Relaxed structures from a DFT study of Ru at the Σ3 (112)[1-10] symmetric tilt grain boundary (coherent twin) in bcc Mo

They can include metastable forms and reference structures, such as a clean host or a free molecule. Learned potentials proposed many of the starting structures, and made any amorphous part.

A bicrystal and its third vector (Mo119Ru), relaxed in r2SCAN:
120
Lattice="8.9117 0 0 4.4559 8.1859 -0.0116 -0.0001 -0.0366 25.8551" pbc="T T T"
Mo 2.225 0.471 0.002
Mo 6.681 0.471 0.002
Mo 2.224 3.2 0.001
Mo 6.682 3.2 0.001
Mo 6.681 5.927 0.002
Mo 11.136 5.927 0.002
Mo 4.453 2.27 1.364
Mo 8.909 2.272 1.364
Mo 4.453 5 1.365
Mo 8.909 5 1.365
Mo 4.453 7.729 1.365
Mo 8.909 7.728 1.366
Mo 2.225 1.375 2.616
Mo 6.681 1.375 2.616
Mo 6.681 4.103 2.616
Mo 11.137 4.103 2.616
Mo 6.681 6.831 2.613
Mo 11.136 6.831 2.613
Mo 4.453 0.448 3.899
Mo 8.909 0.447 3.9
Mo 4.453 3.177 3.9
Mo 8.909 3.178 3.901
Mo 4.453 5.907 3.901
Mo 8.909 5.907 3.903
Mo 2.224 2.271 5.18
Mo 6.681 2.271 5.18
Mo 6.679 4.999 5.18
Mo 11.138 4.998 5.18
Mo 6.681 7.729 5.18
Mo 11.136 7.729 5.18
Mo 4.453 1.365 6.471
Mo 8.908 1.365 6.472
Mo 4.453 4.096 6.469
Mo 8.908 4.09 6.477
Mo 4.453 6.818 6.466
Mo 8.908 6.82 6.469
Mo 2.221 0.457 7.766
Mo 6.684 0.457 7.766
Mo 2.224 3.189 7.767
Mo 6.681 3.189 7.767
Mo 6.681 5.916 7.763
Mo 11.135 5.916 7.763
Mo 4.452 2.287 9.027
Mo 4.452 5.012 9.048
Mo 4.452 7.732 9.025
Mo 8.908 7.74 9.041
Mo 8.908 2.269 9.051
Mo 8.908 5.018 9.052
Mo 2.235 1.358 10.324
Mo 6.669 1.358 10.324
Mo 6.682 4.081 10.325
Mo 11.134 4.081 10.325
Mo 6.655 6.823 10.334
Mo 11.161 6.823 10.334
Ru 8.908 0.488 11.523
Mo 4.452 0.45 11.555
Mo 4.452 3.178 11.579
Mo 8.908 3.196 11.578
Mo 4.452 5.907 11.586
Mo 8.908 5.928 11.577
Mo 2.192 2.207 12.905
Mo 6.712 2.207 12.905
Mo 6.681 4.941 12.934
Mo 11.135 4.941 12.934
Mo 6.676 7.654 12.944
Mo 11.14 7.654 12.944
Mo 8.908 0.369 14.212
Mo 4.452 0.392 14.268
Mo 4.452 3.1 14.284
Mo 8.908 3.129 14.296
Mo 4.452 5.833 14.297
Mo 8.908 5.837 14.29
Mo 2.213 1.282 15.531
Mo 6.691 1.282 15.532
Mo 2.225 4.006 15.537
Mo 6.679 4.006 15.537
Mo 6.678 6.748 15.527
Mo 11.138 6.748 15.527
Mo 4.452 2.204 16.817
Mo 8.908 2.195 16.805
Mo 4.452 4.934 16.82
Mo 8.908 4.939 16.822
Mo 4.452 7.66 16.82
Mo 8.908 7.668 16.812
Mo 2.224 0.385 18.094
Mo 6.681 0.385 18.094
Mo 2.224 3.115 18.097
Mo 6.681 3.115 18.097
Mo 6.683 5.841 18.097
Mo 11.134 5.841 18.097
Mo 4.452 1.291 19.385
Mo 8.908 1.291 19.386
Mo 4.452 4.019 19.386
Mo 8.908 4.017 19.385
Mo 4.452 6.749 19.385
Mo 8.908 6.751 19.388
Mo 2.225 2.197 20.68
Mo 6.68 2.197 20.68
Mo 6.68 4.927 20.68
Mo 11.136 4.927 20.68
Mo 6.68 7.654 20.679
Mo 11.137 7.654 20.679
Mo 4.453 0.375 21.96
Mo 8.908 0.374 21.957
Mo 4.453 3.103 21.958
Mo 8.908 3.105 21.958
Mo 4.453 5.832 21.958
Mo 8.908 5.832 21.958
Mo 2.224 1.302 23.242
Mo 6.681 1.302 23.242
Mo 2.225 4.03 23.245
Mo 6.68 4.03 23.245
Mo 6.68 6.76 23.243
Mo 11.137 6.76 23.243
Mo 4.453 2.199 24.494
Mo 8.908 2.198 24.492
Mo 4.453 4.927 24.493
Mo 8.908 4.928 24.494
Mo 4.453 7.656 24.493
Mo 8.908 7.656 24.493
